Relaxed structures from a DFT study of the Ta vacancy on Si/Ta-terminated C40 TaSi2(11-20)

They can include metastable forms and reference structures, such as a clean host or a free molecule. Learned potentials proposed many of the starting structures, and made any amorphous part.

A slab (Si96Ta47), relaxed in r2SCAN with the first 48 atoms held:
143
Lattice="13.1139 -8.2733 0 13.1139 8.2733 0 0 0 23" pbc="T T F"
Si 12.021 -5.447 6.5
Si 5.464 -2.826 6.5
Si 12.021 -2.826 6.5
Si 18.578 -2.826 6.5
Ta 5.464 0 6.5
Ta 12.021 0 6.5
Ta 18.578 0 6.5
Ta 25.135 0 6.5
Si 5.464 2.826 6.5
Si 12.021 2.826 6.5
Si 18.578 2.826 6.5
Si 12.021 5.447 6.5
Si 9.835 -4.792 7.635
Si 16.392 -4.792 7.635
Si 7.65 -3.481 7.635
Si 14.207 -3.481 7.635
Si 9.835 3.481 7.635
Si 16.392 3.481 7.635
Si 7.65 4.792 7.635
Si 14.207 4.792 7.635
Ta 14.207 -6.205 7.694
Ta 3.279 -2.068 7.694
Ta 9.835 -2.068 7.694
Ta 16.392 -2.068 7.694
Ta 7.65 2.068 7.694
Ta 14.207 2.068 7.694
Ta 20.764 2.068 7.694
Ta 9.835 6.205 7.694
Si 1.093 -0.655 7.753
Si 7.65 -0.655 7.753
Si 14.207 -0.655 7.753
Si 20.764 -0.655 7.753
Si 3.278 0.655 7.753
Si 9.835 0.655 7.753
Si 16.392 0.655 7.753
Si 22.949 0.655 7.753
Si 12.021 -6.963 8.888
Ta 12.021 -4.137 8.888
Ta 18.578 -4.137 8.888
Si 5.464 -1.311 8.888
Si 12.021 -1.311 8.888
Si 18.578 -1.311 8.888
Si 5.464 1.311 8.888
Si 12.021 1.311 8.888
Si 18.578 1.311 8.888
Ta 12.021 4.137 8.888
Ta 18.578 4.137 8.888
Si 12.021 6.963 8.888
Si 3.284 -0.651 9.98
Si 9.839 -0.666 9.977
Si 16.392 -0.657 9.957
Si 22.955 -0.654 9.972
Si 1.086 0.665 9.976
Si 7.644 0.656 9.976
Si 14.213 0.665 9.985
Si 20.755 0.655 9.973
Ta 9.834 -6.203 10.064
Ta 16.396 -6.195 10.072
Si 7.66 -4.795 10.087
Si 14.211 -4.779 10.112
Si 9.831 -3.461 10.087
Si 16.366 -3.466 10.053
Ta 7.636 -2.071 10.092
Ta 14.189 -2.06 10.105
Ta 20.766 -2.075 10.073
Ta 9.837 2.059 10.103
Ta 16.403 2.083 10.062
Si 7.666 3.466 10.066
Si 14.219 3.476 10.077
Si 9.825 4.791 10.091
Si 16.378 4.806 10.088
Ta 14.201 6.209 10.083
Si 11.999 -5.435 11.299
Si 5.466 -2.83 11.324
Si 18.605 -2.828 11.294
Ta 5.463 0.002 11.319
Ta 12.042 0.003 11.261
Ta 18.57 0 11.3
Ta 25.134 -0.011 11.31
Si 5.463 2.83 11.304
Si 12.008 2.833 11.308
Si 18.559 2.825 11.315
Si 12.03 5.443 11.313
Si 12.055 -2.767 11.409
Ta 16.413 -2.049 12.343
Ta 14.232 -6.202 12.449
Si 9.795 -4.792 12.353
Si 16.37 -4.732 12.355
Si 7.64 -3.472 12.434
Ta 7.684 2.046 12.433
Ta 14.22 2.088 12.438
Si 9.834 3.473 12.423
Si 16.379 3.481 12.397
Si 7.654 4.76 12.389
Si 14.214 4.777 12.385
Si 14.199 -3.478 12.482
Ta 9.825 -2.089 12.464
Ta 22.919 -2.072 12.463
Si 7.655 -0.694 12.516
Si 1.098 -0.629 12.512
Si 20.762 -0.64 12.503
Si 9.888 0.621 12.547
Si 16.348 0.622 12.465
Si 22.936 0.635 12.498
Si 3.269 0.651 12.524
Ta 20.766 2.061 12.465
Ta 16.367 6.209 12.479
Si 14.212 -0.677 12.572
Ta 11.928 -4.222 13.648
Ta 18.558 -4.109 13.646
Si 12.061 -6.92 13.743
Si 18.562 -1.374 13.713
Si 12.039 1.419 13.748
Si 5.425 1.454 13.728
Ta 12.03 4.137 13.667
Ta 18.552 4.109 13.672
Si 5.413 -1.395 13.804
Si 18.6 1.348 13.783
Si 11.98 6.891 13.783
Si 10.103 -0.722 14.598
Si 7.445 0.591 14.619
Ta 22.869 2.101 14.649
Ta 16.258 -6.076 14.66
Si 16.289 -3.254 14.739
Ta 20.85 -2.095 14.668
Si 16.39 -0.778 14.72
Si 14.073 0.552 14.677
Ta 16.25 1.979 14.671
Ta 14.301 6.197 14.677
Si 14.141 -4.695 14.809
Ta 7.712 -2.033 14.776
Si 22.946 -0.587 14.778
Si 3.287 -0.538 14.81
Si 1.085 0.625 14.775
Si 20.758 0.592 14.786
Ta 9.706 1.97 14.771
Si 7.643 -4.787 14.871
Si 9.779 -3.472 14.862
Si 7.667 3.495 14.858
Si 14.222 3.46 14.875
Si 9.811 4.741 14.869
Si 16.351 4.736 14.876
Si 8.78 -0.053 16.393

A slab (Si96Ta47), relaxed in r2SCAN with the first 48 atoms held:
143
Lattice="13.1139 -8.2733 0 13.1139 8.2733 0 0 0 23" pbc="T T F"
Si 12.021 -5.447 6.5
Si 5.464 -2.826 6.5
Si 12.021 -2.826 6.5
Si 18.578 -2.826 6.5
Ta 5.464 0 6.5
Ta 12.021 0 6.5
Ta 18.578 0 6.5
Ta 25.135 0 6.5
Si 5.464 2.826 6.5
Si 12.021 2.826 6.5
Si 18.578 2.826 6.5
Si 12.021 5.447 6.5
Si 9.835 -4.792 7.635
Si 16.392 -4.792 7.635
Si 7.65 -3.481 7.635
Si 14.207 -3.481 7.635
Si 9.835 3.481 7.635
Si 16.392 3.481 7.635
Si 7.65 4.792 7.635
Si 14.207 4.792 7.635
Ta 14.207 -6.205 7.694
Ta 3.279 -2.068 7.694
Ta 9.835 -2.068 7.694
Ta 16.392 -2.068 7.694
Ta 7.65 2.068 7.694
Ta 14.207 2.068 7.694
Ta 20.764 2.068 7.694
Ta 9.835 6.205 7.694
Si 1.093 -0.655 7.753
Si 7.65 -0.655 7.753
Si 14.207 -0.655 7.753
Si 20.764 -0.655 7.753
Si 3.278 0.655 7.753
Si 9.835 0.655 7.753
Si 16.392 0.655 7.753
Si 22.949 0.655 7.753
Si 12.021 -6.963 8.888
Ta 12.021 -4.137 8.888
Ta 18.578 -4.137 8.888
Si 5.464 -1.311 8.888
Si 12.021 -1.311 8.888
Si 18.578 -1.311 8.888
Si 5.464 1.311 8.888
Si 12.021 1.311 8.888
Si 18.578 1.311 8.888
Ta 12.021 4.137 8.888
Ta 18.578 4.137 8.888
Si 12.021 6.963 8.888
Si 3.282 -0.664 9.973
Si 9.839 -0.659 9.973
Si 16.402 -0.662 9.977
Si 22.953 -0.661 9.975
Si 1.089 0.661 9.975
Si 7.64 0.662 9.977
Si 14.203 0.659 9.973
Si 20.76 0.664 9.973
Ta 9.84 -6.199 10.073
Si 7.664 -4.799 10.076
Si 14.223 -4.806 10.085
Si 9.823 -3.467 10.076
Si 16.378 -3.475 10.08
Ta 7.641 -2.07 10.073
Ta 14.203 -2.071 10.082
Ta 20.75 -2.067 10.104
Ta 3.292 2.067 10.104
Ta 9.839 2.071 10.082
Ta 16.401 2.07 10.073
Si 7.664 3.475 10.08
Si 14.219 3.467 10.076
Si 9.819 4.806 10.085
Si 16.378 4.799 10.076
Ta 14.202 6.199 10.073
Si 12.013 -5.445 11.304
Si 18.567 -2.862 11.343
Si 5.472 -2.831 11.305
Si 12.04 -2.829 11.313
Ta 5.456 0.003 11.307
Ta 12.021 0 11.302
Ta 18.586 -0.003 11.307
Ta 25.135 0 11.302
Si 12.002 2.829 11.313
Si 18.57 2.831 11.305
Si 5.476 2.862 11.343
Si 12.029 5.445 11.304
Ta 14.224 -6.218 12.431
Si 9.826 -4.777 12.376
Si 7.656 -3.48 12.389
Si 14.22 -3.523 12.387
Ta 9.824 -2.066 12.444
Ta 16.349 -2.056 12.435
Ta 22.932 -2.055 12.431
Ta 7.693 2.056 12.435
Ta 14.218 2.066 12.445
Ta 20.783 2.082 12.446
Si 9.822 3.523 12.387
Si 16.386 3.48 12.389
Si 14.216 4.777 12.376
Ta 16.373 6.191 12.446
Si 16.484 -4.774 12.536
Si 20.672 -3.499 12.536
Si 1.093 -0.656 12.505
Si 7.652 -0.646 12.502
Si 14.207 -0.649 12.502
Si 20.778 -0.648 12.5
Si 3.264 0.648 12.501
Si 9.835 0.648 12.502
Si 16.39 0.646 12.502
Si 22.95 0.656 12.505
Si 12.073 -6.899 13.742
Ta 11.996 -4.14 13.651
Si 18.585 -1.394 13.676
Si 5.412 -1.338 13.74
Si 18.63 1.338 13.74
Si 5.457 1.394 13.676
Ta 12.046 4.14 13.651
Ta 18.578 4.137 13.659
Si 11.969 6.899 13.742
Si 11.981 -1.376 13.754
Si 12.061 1.376 13.755
Ta 9.79 -6.167 14.665
Ta 16.299 -6.231 14.703
Ta 7.697 -2.064 14.672
Ta 14.276 -2.105 14.665
Ta 20.857 -2.043 14.703
Ta 9.765 2.105 14.665
Ta 16.345 2.064 14.672
Ta 14.252 6.166 14.665
Si 14.205 -4.787 14.826
Si 16.343 -3.605 14.79
Si 3.242 -0.631 14.761
Si 9.831 -0.592 14.765
Si 16.377 -0.615 14.764
Si 22.959 -0.582 14.782
Si 1.084 0.582 14.782
Si 7.665 0.614 14.764
Si 14.211 0.592 14.765
Si 20.8 0.631 14.761
Si 7.699 3.605 14.791
Si 9.837 4.787 14.826
Si 7.687 -4.79 14.853
Si 9.792 -3.449 14.858
Si 14.25 3.449 14.858
Si 16.355 4.79 14.853

A slab (Si96Ta47), relaxed in r2SCAN with the first 48 atoms held:
143
Lattice="13.1139 -8.2733 0 13.1139 8.2733 0 0 0 23" pbc="T T F"
Si 12.021 -5.447 6.5
Si 5.464 -2.826 6.5
Si 12.021 -2.826 6.5
Si 18.578 -2.826 6.5
Ta 5.464 0 6.5
Ta 12.021 0 6.5
Ta 18.578 0 6.5
Ta 25.135 0 6.5
Si 5.464 2.826 6.5
Si 12.021 2.826 6.5
Si 18.578 2.826 6.5
Si 12.021 5.447 6.5
Si 9.835 -4.792 7.635
Si 16.392 -4.792 7.635
Si 7.65 -3.481 7.635
Si 14.207 -3.481 7.635
Si 9.835 3.481 7.635
Si 16.392 3.481 7.635
Si 7.65 4.792 7.635
Si 14.207 4.792 7.635
Ta 14.207 -6.205 7.694
Ta 3.279 -2.068 7.694
Ta 9.835 -2.068 7.694
Ta 16.392 -2.068 7.694
Ta 7.65 2.068 7.694
Ta 14.207 2.068 7.694
Ta 20.764 2.068 7.694
Ta 9.835 6.205 7.694
Si 1.093 -0.655 7.753
Si 7.65 -0.655 7.753
Si 14.207 -0.655 7.753
Si 20.764 -0.655 7.753
Si 3.278 0.655 7.753
Si 9.835 0.655 7.753
Si 16.392 0.655 7.753
Si 22.949 0.655 7.753
Si 12.021 -6.963 8.888
Ta 12.021 -4.137 8.888
Ta 18.578 -4.137 8.888
Si 5.464 -1.311 8.888
Si 12.021 -1.311 8.888
Si 18.578 -1.311 8.888
Si 5.464 1.311 8.888
Si 12.021 1.311 8.888
Si 18.578 1.311 8.888
Ta 12.021 4.137 8.888
Ta 18.578 4.137 8.888
Si 12.021 6.963 8.888
Si 3.281 -0.65 9.99
Si 9.843 -0.657 9.985
Si 16.392 -0.664 9.983
Si 22.95 -0.658 9.963
Si 14.204 0.65 9.99
Si 1.093 0.664 9.983
Si 7.643 0.657 9.985
Si 20.763 0.658 9.963
Ta 9.84 -6.2 10.079
Si 7.658 -4.807 10.077
Si 14.219 -4.809 10.104
Si 9.808 -3.48 10.071
Si 16.38 -3.465 10.104
Ta 7.64 -2.071 10.085
Ta 14.191 -2.07 10.112
Ta 20.759 -2.073 10.079
Ta 3.295 2.069 10.113
Ta 9.845 2.071 10.085
Ta 16.4 2.08 10.053
Si 7.677 3.481 10.071
Si 14.22 3.47 10.073
Si 9.828 4.807 10.077
Si 16.379 4.803 10.073
Ta 14.199 6.193 10.053
Si 12.025 -5.441 11.301
Si 5.476 -2.834 11.307
Si 11.967 -2.807 11.297
Si 18.574 -2.832 11.301
Ta 5.444 0.016 11.335
Ta 12.041 -0.016 11.336
Ta 18.593 0.011 11.279
Ta 25.12 -0.01 11.279
Si 5.518 2.808 11.297
Si 12.009 2.835 11.307
Si 18.57 2.829 11.29
Si 12.029 5.444 11.29
Si 16.532 -4.866 12.33
Si 14.067 -3.411 12.326
Si 9.821 -4.776 12.384
Si 7.647 -3.5 12.388
Ta 9.779 -2.065 12.444
Si 1.099 -0.676 12.437
Si 16.387 0.676 12.437
Ta 7.706 2.065 12.444
Ta 14.222 2.072 12.432
Si 9.838 3.501 12.388
Si 16.393 3.488 12.373
Si 7.665 4.776 12.383
Si 14.207 4.785 12.373
Ta 16.377 6.201 12.432
Ta 14.231 -6.214 12.47
Ta 16.368 -2.06 12.47
Ta 22.948 -2.059 12.452
Si 7.638 -0.627 12.517
Si 20.793 -0.647 12.49
Si 9.847 0.627 12.517
Si 22.921 0.647 12.49
Ta 20.765 2.059 12.453
Si 14.216 -0.613 12.682
Si 3.269 0.612 12.681
Si 11.967 -6.913 13.614
Si 18.632 -1.359 13.612
Ta 11.966 -4.189 13.666
Ta 18.633 -4.083 13.667
Ta 18.583 4.107 13.66
Ta 12.016 4.166 13.66
Si 12.019 -1.502 13.776
Si 5.426 -1.415 13.776
Si 18.616 1.313 13.791
Si 12.06 1.415 13.777
Si 5.466 1.504 13.776
Si 11.983 6.961 13.791
Ta 15.299 -4.131 14.306
Ta 7.737 -2.088 14.672
Ta 20.827 -2.075 14.693
Si 16.53 -0.442 14.702
Si 0.954 0.441 14.703
Ta 9.749 2.088 14.672
Ta 16.34 2.103 14.65
Ta 22.885 2.075 14.693
Ta 14.258 6.169 14.651
Si 3.343 -0.7 14.753
Si 9.875 -0.599 14.764
Si 22.937 -0.59 14.807
Si 7.61 0.6 14.763
Si 20.776 0.59 14.807
Si 14.142 0.7 14.754
Si 14.219 3.471 14.84
Si 16.379 4.802 14.839
Si 7.681 -4.811 14.851
Si 9.803 -3.479 14.88
Si 7.683 3.479 14.879
Si 9.804 4.812 14.851
Si 13.488 -5.676 15.255
Si 17.117 -2.595 15.259

A slab (Si96Ta47), relaxed in r2SCAN with the first 48 atoms held:
143
Lattice="13.1139 -8.2733 0 13.1139 8.2733 0 0 0 23" pbc="T T F"
Si 12.021 -5.447 6.5
Si 5.464 -2.826 6.5
Si 12.021 -2.826 6.5
Si 18.578 -2.826 6.5
Ta 5.464 0 6.5
Ta 12.021 0 6.5
Ta 18.578 0 6.5
Ta 25.135 0 6.5
Si 5.464 2.826 6.5
Si 12.021 2.826 6.5
Si 18.578 2.826 6.5
Si 12.021 5.447 6.5
Si 9.835 -4.792 7.635
Si 16.392 -4.792 7.635
Si 7.65 -3.481 7.635
Si 14.207 -3.481 7.635
Si 9.835 3.481 7.635
Si 16.392 3.481 7.635
Si 7.65 4.792 7.635
Si 14.207 4.792 7.635
Ta 14.207 -6.205 7.694
Ta 3.279 -2.068 7.694
Ta 9.835 -2.068 7.694
Ta 16.392 -2.068 7.694
Ta 7.65 2.068 7.694
Ta 14.207 2.068 7.694
Ta 20.764 2.068 7.694
Ta 9.835 6.205 7.694
Si 1.093 -0.655 7.753
Si 7.65 -0.655 7.753
Si 14.207 -0.655 7.753
Si 20.764 -0.655 7.753
Si 3.278 0.655 7.753
Si 9.835 0.655 7.753
Si 16.392 0.655 7.753
Si 22.949 0.655 7.753
Si 12.021 -6.963 8.888
Ta 12.021 -4.137 8.888
Ta 18.578 -4.137 8.888
Si 5.464 -1.311 8.888
Si 12.021 -1.311 8.888
Si 18.578 -1.311 8.888
Si 5.464 1.311 8.888
Si 12.021 1.311 8.888
Si 18.578 1.311 8.888
Ta 12.021 4.137 8.888
Ta 18.578 4.137 8.888
Si 12.021 6.963 8.888
Ta 20.77 -2.077 10.039
Si 3.283 -0.66 9.972
Si 9.84 -0.652 9.985
Si 16.402 -0.664 9.966
Si 22.958 -0.652 9.956
Si 1.088 0.66 9.976
Si 7.643 0.659 9.977
Si 14.197 0.656 9.976
Si 20.761 0.664 9.967
Si 9.825 4.803 10.05
Ta 9.838 -6.2 10.077
Si 7.662 -4.8 10.082
Si 14.215 -4.803 10.098
Si 9.824 -3.469 10.097
Si 16.37 -3.482 10.075
Ta 7.645 -2.069 10.086
Ta 14.196 -2.071 10.093
Ta 3.289 2.068 10.1
Ta 9.84 2.077 10.08
Ta 16.398 2.058 10.098
Si 7.662 3.467 10.066
Si 14.224 3.466 10.078
Si 16.382 4.791 10.091
Ta 14.209 6.197 10.074
Si 11.998 -5.447 11.329
Si 5.47 -2.824 11.313
Si 12.029 -2.824 11.335
Si 18.574 -2.788 11.325
Ta 5.448 0.001 11.305
Ta 12.014 0.001 11.331
Ta 18.582 -0.004 11.276
Ta 25.129 0.002 11.301
Si 5.47 2.849 11.336
Si 12.019 2.816 11.311
Si 18.57 2.836 11.309
Si 12.038 5.445 11.294
Si 7.598 4.78 12.304
Si 9.814 -4.794 12.412
Si 7.657 -3.485 12.401
Si 14.211 -3.505 12.408
Ta 16.369 -2.059 12.4
Ta 22.951 -2.046 12.362
Si 20.79 -0.648 12.384
Si 16.389 3.47 12.417
Si 9.848 3.557 12.351
Si 14.213 4.761 12.382
Ta 14.218 -6.2 12.466
Si 16.453 -4.779 12.488
Ta 9.813 -2.051 12.483
Si 14.207 -0.689 12.5
Si 1.094 -0.631 12.507
Si 7.639 -0.613 12.524
Si 16.422 0.612 12.534
Si 22.926 0.608 12.491
Si 3.261 0.661 12.51
Si 9.821 0.66 12.537
Ta 7.701 2.113 12.496
Ta 14.237 2.05 12.469
Ta 20.773 2.064 12.483
Ta 16.363 6.194 12.469
Si 5.424 1.409 13.649
Ta 12.032 4.158 13.644
Ta 11.986 -4.146 13.67
Si 18.548 1.389 13.724
Ta 18.581 4.146 13.664
Si 12.041 6.883 13.679
Si 12.022 -6.881 13.801
Si 12.022 -1.416 13.835
Si 5.434 -1.342 13.753
Si 11.938 1.455 13.782
Ta 19.13 -1.993 13.905
Si 16.76 -3.501 14.607
Si 13.973 0.552 14.639
Ta 9.586 2.269 14.641
Si 7.564 4.082 14.606
Ta 16.261 -6.197 14.727
Ta 7.736 -2.057 14.686
Ta 14.422 -2.055 14.74
Si 16.901 -0.863 14.653
Si 20.54 0.352 14.65
Ta 22.72 1.918 14.684
Ta 14.304 6.18 14.671
Si 14.199 -4.745 14.823
Si 23.111 -0.751 14.776
Si 3.276 -0.583 14.755
Si 9.855 -0.514 14.811
Si 1.052 0.591 14.804
Si 7.622 0.62 14.818
Ta 16.24 1.97 14.762
Si 9.858 5.072 14.804
Si 7.636 -4.797 14.91
Si 9.78 -3.553 14.887
Si 14.224 3.492 14.881
Si 16.369 4.728 14.875
Si 15.449 -0.1 16.326

A slab (Si96Ta47), relaxed in r2SCAN with the first 48 atoms held:
143
Lattice="13.1139 -8.2733 0 13.1139 8.2733 0 0 0 23" pbc="T T F"
Si 12.021 -5.447 6.5
Si 5.464 -2.826 6.5
Si 12.021 -2.826 6.5
Si 18.578 -2.826 6.5
Ta 5.464 0 6.5
Ta 12.021 0 6.5
Ta 18.578 0 6.5
Ta 25.135 0 6.5
Si 5.464 2.826 6.5
Si 12.021 2.826 6.5
Si 18.578 2.826 6.5
Si 12.021 5.447 6.5
Si 9.835 -4.792 7.635
Si 16.392 -4.792 7.635
Si 7.65 -3.481 7.635
Si 14.207 -3.481 7.635
Si 9.835 3.481 7.635
Si 16.392 3.481 7.635
Si 7.65 4.792 7.635
Si 14.207 4.792 7.635
Ta 14.207 -6.205 7.694
Ta 3.279 -2.068 7.694
Ta 9.835 -2.068 7.694
Ta 16.392 -2.068 7.694
Ta 7.65 2.068 7.694
Ta 14.207 2.068 7.694
Ta 20.764 2.068 7.694
Ta 9.835 6.205 7.694
Si 1.093 -0.655 7.753
Si 7.65 -0.655 7.753
Si 14.207 -0.655 7.753
Si 20.764 -0.655 7.753
Si 3.278 0.655 7.753
Si 9.835 0.655 7.753
Si 16.392 0.655 7.753
Si 22.949 0.655 7.753
Si 12.021 -6.963 8.888
Ta 12.021 -4.137 8.888
Ta 18.578 -4.137 8.888
Si 5.464 -1.311 8.888
Si 12.021 -1.311 8.888
Si 18.578 -1.311 8.888
Si 5.464 1.311 8.888
Si 12.021 1.311 8.888
Si 18.578 1.311 8.888
Ta 12.021 4.137 8.888
Ta 18.578 4.137 8.888
Si 12.021 6.963 8.888
Si 3.283 -0.663 9.973
Si 9.84 -0.658 9.973
Si 16.393 -0.653 9.988
Si 22.955 -0.657 9.975
Si 1.089 0.653 9.977
Si 7.641 0.654 9.974
Si 14.208 0.659 9.965
Si 20.755 0.659 9.983
Ta 9.843 -6.203 10.084
Si 7.662 -4.803 10.079
Si 14.221 -4.803 10.085
Si 9.823 -3.473 10.082
Si 16.38 -3.47 10.077
Ta 7.646 -2.071 10.075
Ta 14.198 -2.078 10.068
Ta 20.76 -2.072 10.08
Ta 3.286 2.07 10.082
Ta 9.834 2.07 10.075
Ta 16.412 2.062 10.096
Si 7.662 3.472 10.077
Si 14.231 3.463 10.055
Si 9.824 4.802 10.079
Si 16.384 4.781 10.108
Ta 14.202 6.197 10.072
Si 12.018 -5.454 11.315
Si 5.477 -2.831 11.312
Si 12.035 -2.831 11.309
Si 18.592 -2.824 11.307
Ta 5.461 -0.003 11.311
Ta 12.021 -0.002 11.295
Ta 18.559 0.026 11.329
Ta 25.141 -0.009 11.312
Si 5.456 2.829 11.313
Si 11.999 2.827 11.294
Si 18.571 2.828 11.33
Si 12.029 5.444 11.307
Si 9.84 -4.784 12.393
Si 16.391 -4.771 12.389
Si 7.674 -3.491 12.38
Si 14.214 -3.466 12.41
Ta 16.38 -2.049 12.435
Ta 14.192 2.041 12.356
Ta 20.806 2.066 12.443
Si 9.833 3.495 12.394
Si 14.227 4.735 12.366
Si 7.657 4.781 12.387
Ta 16.359 6.201 12.44
Ta 14.238 -6.201 12.48
Ta 9.828 -2.066 12.459
Ta 22.925 -2.068 12.459
Si 1.093 -0.659 12.521
Si 7.658 -0.647 12.503
Si 14.214 -0.639 12.487
Si 20.763 -0.632 12.506
Si 3.268 0.626 12.509
Si 9.834 0.642 12.506
Si 22.958 0.637 12.511
Ta 7.671 2.065 12.456
Si 16.391 3.462 12.464
Si 16.37 0.665 12.609
Ta 12.027 -4.132 13.665
Ta 18.583 -4.127 13.662
Si 12.034 1.384 13.694
Ta 12.036 4.118 13.654
Ta 18.633 4.155 13.656
Si 12.073 -6.907 13.772
Si 5.418 -1.38 13.75
Si 11.986 -1.355 13.771
Si 18.551 -1.359 13.759
Si 5.5 1.372 13.764
Si 18.555 1.466 13.754
Si 11.997 6.865 13.766
Ta 16.296 -6.198 14.671
Ta 7.72 -2.088 14.669
Ta 20.849 -2.086 14.672
Ta 14.305 -1.996 14.695
Si 16.474 -0.613 14.707
Si 14.184 0.774 14.739
Ta 9.768 2.078 14.678
Ta 22.889 2.077 14.675
Ta 14.31 6.086 14.659
Si 3.275 -0.635 14.776
Si 9.834 -0.596 14.786
Si 22.951 -0.59 14.773
Si 1.088 0.538 14.791
Si 7.652 0.588 14.77
Si 20.734 0.604 14.754
Si 14.3 3.257 14.752
Si 16.424 4.709 14.814
Si 7.699 -4.806 14.881
Si 14.241 -4.736 14.873
Si 9.811 -3.478 14.863
Si 16.37 -3.451 14.853
Si 7.686 3.468 14.859
Si 9.819 4.791 14.863

A slab (Si96Ta47), relaxed in r2SCAN with the first 48 atoms held:
143
Lattice="13.1139 -8.2733 0 13.1139 8.2733 0 0 0 23" pbc="T T F"
Si 12.021 -5.447 6.5
Si 5.464 -2.826 6.5
Si 12.021 -2.826 6.5
Si 18.578 -2.826 6.5
Ta 5.464 0 6.5
Ta 12.021 0 6.5
Ta 18.578 0 6.5
Ta 25.135 0 6.5
Si 5.464 2.826 6.5
Si 12.021 2.826 6.5
Si 18.578 2.826 6.5
Si 12.021 5.447 6.5
Si 9.835 -4.792 7.635
Si 16.392 -4.792 7.635
Si 7.65 -3.481 7.635
Si 14.207 -3.481 7.635
Si 9.835 3.481 7.635
Si 16.392 3.481 7.635
Si 7.65 4.792 7.635
Si 14.207 4.792 7.635
Ta 14.207 -6.205 7.694
Ta 3.279 -2.068 7.694
Ta 9.835 -2.068 7.694
Ta 16.392 -2.068 7.694
Ta 7.65 2.068 7.694
Ta 14.207 2.068 7.694
Ta 20.764 2.068 7.694
Ta 9.835 6.205 7.694
Si 1.093 -0.655 7.753
Si 7.65 -0.655 7.753
Si 14.207 -0.655 7.753
Si 20.764 -0.655 7.753
Si 3.278 0.655 7.753
Si 9.835 0.655 7.753
Si 16.392 0.655 7.753
Si 22.949 0.655 7.753
Si 12.021 -6.963 8.888
Ta 12.021 -4.137 8.888
Ta 18.578 -4.137 8.888
Si 5.464 -1.311 8.888
Si 12.021 -1.311 8.888
Si 18.578 -1.311 8.888
Si 5.464 1.311 8.888
Si 12.021 1.311 8.888
Si 18.578 1.311 8.888
Ta 12.021 4.137 8.888
Ta 18.578 4.137 8.888
Si 12.021 6.963 8.888
Si 16.355 -3.483 10.035
Si 9.858 -0.658 10
Si 16.384 -0.662 9.96
Si 22.952 -0.66 9.978
Si 3.281 -0.649 9.971
Si 1.084 0.657 9.976
Si 7.652 0.655 9.973
Si 14.203 0.666 9.974
Si 20.758 0.657 9.972
Ta 16.392 -6.197 10.066
Si 7.656 -4.81 10.094
Si 14.2 -4.789 10.116
Si 9.821 -3.48 10.087
Ta 7.649 -2.07 10.077
Ta 20.756 -2.072 10.088
Ta 14.181 -2.045 10.14
Ta 9.845 2.07 10.084
Ta 16.402 2.096 10.053
Ta 22.951 2.063 10.082
Si 7.667 3.467 10.078
Si 14.218 3.481 10.086
Si 9.823 4.803 10.079
Si 16.383 4.801 10.108
Ta 14.199 6.206 10.07
Si 12 -5.454 11.316
Si 18.589 -2.881 11.262
Si 5.473 -2.811 11.309
Si 12.021 -2.832 11.337
Ta 5.466 0.003 11.313
Ta 18.588 0.021 11.278
Ta 25.128 0 11.319
Si 5.461 2.807 11.291
Si 12.004 2.836 11.315
Si 18.547 2.844 11.342
Si 12.021 5.454 11.309
Ta 12.085 -0.009 11.365
Si 16.347 0.78 12.223
Ta 16.37 -2.085 12.324
Si 9.791 -4.807 12.397
Si 16.382 -4.756 12.365
Si 7.658 -3.496 12.379
Si 14.175 -3.507 12.424
Ta 3.242 -2.037 12.435
Ta 7.676 2.054 12.439
Ta 14.192 2.074 12.402
Si 9.831 3.481 12.401
Si 7.663 4.764 12.398
Si 14.214 4.77 12.376
Ta 14.233 -6.212 12.459
Ta 9.807 -2.079 12.46
Ta 22.921 -2.058 12.45
Si 1.088 -0.634 12.518
Si 7.666 -0.636 12.503
Si 20.764 -0.638 12.549
Si 9.869 0.644 12.53
Si 3.273 0.654 12.509
Si 22.929 0.652 12.52
Ta 20.721 2.046 12.481
Si 16.386 3.526 12.475
Si 14.209 -0.651 12.782
Si 18.641 -1.459 13.466
Ta 11.965 -4.188 13.667
Ta 18.584 -4.142 13.661
Ta 12.005 4.155 13.657
Ta 18.623 4.189 13.655
Si 12.057 -6.912 13.785
Si 12.039 -1.529 13.786
Si 5.416 -1.358 13.771
Si 5.497 1.398 13.77
Si 11.979 6.889 13.775
Si 12.162 1.377 13.912
Si 18.467 1.517 14.075
Ta 16.456 -0.303 14.41
Ta 16.283 -6.102 14.658
Si 16.356 -3.232 14.732
Ta 7.732 -2.082 14.668
Ta 9.794 2.083 14.686
Ta 22.847 2.056 14.695
Ta 14.309 6.155 14.665
Ta 20.737 -2.133 14.754
Si 3.293 -0.568 14.77
Si 9.897 -0.612 14.758
Si 22.888 -0.604 14.772
Si 1.096 0.595 14.784
Si 7.669 0.592 14.759
Si 20.683 0.602 14.847
Si 14.255 3.43 14.767
Si 16.439 4.807 14.819
Si 7.655 -4.816 14.898
Si 14.166 -4.753 14.853
Si 9.784 -3.505 14.89
Si 7.688 3.415 14.859
Si 9.779 4.809 14.857
Si 14.293 1.073 15.029
Si 18.267 -1.883 15.741
